Computed properties of CaMgAsCl (Pmm2)

CaMgAsCl was built from CaMgAsI (Pmm2; itself a randomly generated crystal) by replacing I by Cl.

We optimised the atoms and lattice with plane-wave PBE in VASP, keeping the symmetry. For comparison we relaxed it with the machine-learned potential SevenNet-0 and MS2 (GPAW).

Computing times, on virtual CPUs of a shared server
Method | k-points | One run
PBE (VASP) | 6×6×4 | not given
MS2 (GPAW) | 6×6×4 | 1.8 min on 2 CPUs
SevenNet-0 | n/a | under 1 s on 1 CPU
One run is the wall time to compute the 4-atom cell from scratch, at fixed geometry with those k-points, plus any analysis of its bands, orbitals and charges, which differs between methods.

The cell's proportions changed by 83% as it relaxed.

{"space_group": "Pmm2 (No. 25)", "abc_angstrom": [4.308, 5.287, 4.355], "angles": [90, 90, 90], "sites": [["Mg", "1d", 0.5, 0.5, 0.1194], ["Ca", "1a", 0, 0, 0.6851], ["As", "1c", 0.5, 0, 0.1986], ["Cl", "1b", 0, 0.5, 0.7607]]}

Ca has 4 As at 3.02 to 3.10 and 2 Cl at 2.66 Å; Mg has 2 As at 2.67 and 2 Cl at 2.66 Å.

At 0 K, PBE finds no imaginary vibration at the zone centre.

Property | PBE | SevenNet-0 | MS2
Band gap (eV) | 0.00 | n/a | 0.15
Formation energy (eV/atom) | −1.249 | −1.288 | −1.329
Volume per atom (Å³) | 24.80 | 25.24 | 24.37
Bulk modulus (GPa) | 38 | 38 | n/a
Highest TO phonon at Γ (cm⁻¹) | 321 | 298 | n/a

It has no band gap in PBE. Local-orbital LDA in the program SIESTA disagrees on the volume per atom, giving 22.51 Å³. Local-orbital PBE+D4 in the program CP2K has no result, as it failed a test of convergence.